Relaxed structures from a DFT study of the aqueous cleavage of the Si-N bond of Si(NHSiH3)(NH2)2-NHSiH3 (a cluster model of silicon nitride) by HF; 3 further explicit waters

They can include metastable forms and fragments. Learned potentials proposed many of the starting structures.

The reactants' complex (1 F, 19 H, 4 N, 3 O and 3 Si atoms, singlet), relaxed in B3LYP-D4 in a continuum of water:
30
pbc="F F F"
N 1.559 1.103 -1.528
Si 0.252 0.241 -0.85
N 1.026 -1.2 -0.054
N -0.505 1.172 0.352
Si -2.213 1.358 0.609
N -0.908 -0.421 -1.912
Si -1.534 0.244 -3.388
F 2.28 -0.429 2.129
O 3.262 1.671 0.862
O -1.038 -2.46 1.453
O 0.029 -0.798 3.345
H 0.298 -1.833 0.347
H 1.39 2.066 -1.823
H 1.613 -1.758 -0.683
H 1.619 -0.91 0.785
H 0.098 1.662 1.016
H -2.877 1.987 -0.56
H -2.884 0.058 0.856
H -2.385 2.23 1.795
H -1.323 -1.311 -1.625
H -3.018 0.238 -3.372
H -1.086 -0.52 -4.581
H -1.039 1.637 -3.492
H -0.712 -1.928 2.223
H 2.784 1.554 0.015
H 2.939 0.909 1.408
H 2.164 0.637 -2.206
H -0.925 -3.385 1.717
H 0.932 -0.638 2.942
H 0.2 -1.177 4.22

The products' complex (1 F, 19 H, 4 N, 3 O and 3 Si atoms, singlet), relaxed in B3LYP-D4 in a continuum of water:
30
pbc="F F F"
N 1.267 1.763 -0.773
Si 0.144 0.653 0.431
N 1.227 1.059 1.749
N -1.264 1.586 0.02
Si -2.855 1.34 0.639
N -1.465 -2.601 -0.352
Si -2.486 -2.36 -1.737
F -0.815 -0.328 1.494
O 3.45 -0.606 1.601
O 0.575 -0.639 -0.537
O 4.025 0.623 -0.796
H 1.317 2.75 -0.505
H -1.209 -3.566 -0.138
H 2.61 -0.066 1.696
H 1.724 1.948 1.715
H -1.177 2.343 -0.654
H -3.423 0.001 0.333
H -2.96 1.533 2.11
H -3.735 2.352 -0.009
H 3.15 -1.52 1.485
H -3.924 -2.68 -1.516
H -2.397 -0.942 -2.157
H -1.97 -3.239 -2.815
H 0.91 1.738 -1.732
H 3.888 0.101 0.032
H -1.731 -2.129 0.515
H -0.027 -1.419 -0.46
H 0.84 0.936 2.684
H 2.239 1.408 -0.816
H 4.071 -0.038 -1.503

An intermediate (1 F, 19 H, 4 N, 3 O and 3 Si atoms, singlet), relaxed in B3LYP-D4 in a continuum of water:
30
pbc="F F F"
N -0.003 1.969 0.375
Si 0.035 0.606 -0.738
N 1.813 0.097 0.03
N -0.617 -0.91 -0.195
Si -2.261 -1.405 -0.3
N 0.754 0.758 -2.317
Si -0.073 1.163 -3.774
F -1.515 1.058 -1.382
O 1.286 -0.52 2.918
O 1.046 -2.935 1.622
O -0.938 1.031 2.803
H -0.67 1.383 1.898
H -0.623 2.729 0.097
H 2.175 -0.767 -0.383
H 2.528 0.814 -0.126
H -0.015 -1.567 0.303
H -3.209 -0.507 0.415
H -2.765 -1.547 -1.692
H -2.356 -2.745 0.343
H 1.748 0.571 -2.427
H -1.144 0.199 -4.145
H 0.937 1.148 -4.868
H -0.69 2.517 -3.758
H -1.735 0.504 2.642
H 1.755 -0.404 3.757
H 0.454 0.016 2.987
H 0.324 -3.445 2.018
H 1.765 -0.062 1.048
H 1.111 -2.12 2.173
H 0.883 2.373 0.675

An intermediate (1 F, 19 H, 4 N, 3 O and 3 Si atoms, singlet), relaxed in B3LYP-D4 in a continuum of water:
30
pbc="F F F"
N 0.465 -1.748 0.463
Si -0.383 -0.13 1.144
N -0.579 -0.857 2.675
N -1.429 -0.063 -0.22
Si -2.514 1.219 -0.624
N 1.253 0.76 0.881
Si 1.472 2.394 1.636
F -1.021 1.367 1.729
O 1.179 -1.44 -2.177
O -1.293 -2.139 -2.559
O 1.646 1.034 -1.836
H 1.253 -2.063 1.038
H 0.913 1.519 -2.244
H -1.037 -0.374 3.441
H -0.376 -1.828 2.888
H -1.39 -0.811 -0.919
H -3.594 1.424 0.376
H -3.157 0.849 -1.914
H -1.833 2.526 -0.818
H 2.037 0.158 1.166
H 0.635 3.36 0.906
H 1.176 2.312 3.076
H 2.905 2.711 1.434
H 0.819 -1.661 -0.534
H 1.393 0.88 -0.169
H 1.884 -1.956 -2.593
H -0.304 -1.923 -2.461
H -1.393 -3.029 -2.192
H -0.203 -2.526 0.457
H 1.474 0.033 -2.05

An intermediate (1 F, 19 H, 4 N, 3 O and 3 Si atoms, singlet), relaxed in B3LYP-D4 in a continuum of water:
30
pbc="F F F"
N -1.246 0.712 0.156
Si -0.046 -0.442 0.71
N 1.559 0.168 1.062
N -0.397 -2.144 0.798
Si -1.126 -2.954 2.137
N 0.577 -0.675 -1.248
Si -0.469 -1.477 -2.464
F -0.564 -0.213 2.335
O 1.886 2.822 0.201
O 1.289 1.947 -2.324
O -0.782 3.424 0.652
H -0.935 2.446 0.503
H -1.51 0.734 -0.827
H 1.792 0.175 2.055
H 2.349 -0.229 0.554
H -0.085 -2.764 0.056
H -2.468 -2.415 2.479
H -0.311 -2.934 3.381
H -1.295 -4.379 1.74
H 1.473 -1.177 -1.216
H 0.095 -1.236 -3.81
H -1.822 -0.894 -2.362
H -0.482 -2.923 -2.162
H -2.103 0.695 0.708
H 0.827 0.274 -1.6
H 1.797 1.892 0.551
H 0.492 2.419 -2.608
H 1.528 2.353 -1.451
H -1.035 3.58 1.575
H 1.011 3.217 0.42

An intermediate (1 F, 19 H, 4 N, 3 O and 3 Si atoms, singlet), relaxed in B3LYP-D4 in a continuum of water:
30
pbc="F F F"
N 1.077 1.877 0.564
Si 0.568 0.038 1.109
N 0.674 0.512 2.748
N -1.058 0.345 0.289
Si -2.359 1.082 1.271
N 1.764 -0.609 0.044
Si 2.08 -2.283 -0.254
F 0.057 -1.54 1.545
O -0.498 -0.543 -3.162
O -0.362 1.677 -1.831
O -1.894 -1.963 -1.299
H 0.634 2.609 1.128
H 2.087 2.042 0.624
H 1.041 1.399 3.076
H 0.545 -0.158 3.5
H -1.4 -0.558 -0.102
H -2.664 0.205 2.419
H -1.888 2.409 1.716
H -3.543 1.219 0.394
H -1.365 -2.732 -1.04
H 2.516 -3.025 0.958
H 0.919 -3.011 -0.827
H 3.186 -2.34 -1.246
H 0.771 2.036 -0.42
H 2.355 0.032 -0.482
H -0.427 0.358 -2.681
H -0.87 0.96 -0.629
H -0.993 2.342 -2.14
H -1.367 -1.523 -2.017
H 0.414 -0.857 -3.254

An intermediate (1 F, 19 H, 4 N, 3 O and 3 Si atoms, singlet), relaxed in B3LYP-D4 in a continuum of water:
30
pbc="F F F"
N 0.374 1.672 -1.176
Si 0.228 0.25 -0.174
N 0.973 0.236 1.406
N -1.434 1.134 0.718
Si -2.985 1.247 -0.188
N -0.766 -1.099 -0.627
Si -0.392 -2.319 -1.79
F 1.626 -0.455 -0.906
O 0.864 -2.405 2.343
O 3.018 -2.499 0.483
O 1.78 3.587 0.365
H -1.131 2.069 1.017
H -0.453 2.205 -1.437
H 0.648 0.885 2.12
H 1.993 0.25 1.398
H -1.599 0.629 1.598
H -3.843 2.253 0.475
H -3.614 -0.087 -0.143
H -2.674 1.662 -1.57
H -1.632 -1.266 -0.12
H -1.641 -3.087 -2.038
H 0.649 -3.288 -1.357
H 0.059 -1.728 -3.076
H 2.644 -1.806 -0.092
H 0.798 -1.453 2.048
H 0.094 -2.839 1.946
H 0.956 1.557 -2.005
H 2.324 -2.607 1.169
H 1.294 2.924 -0.196
H 1.84 4.378 -0.19
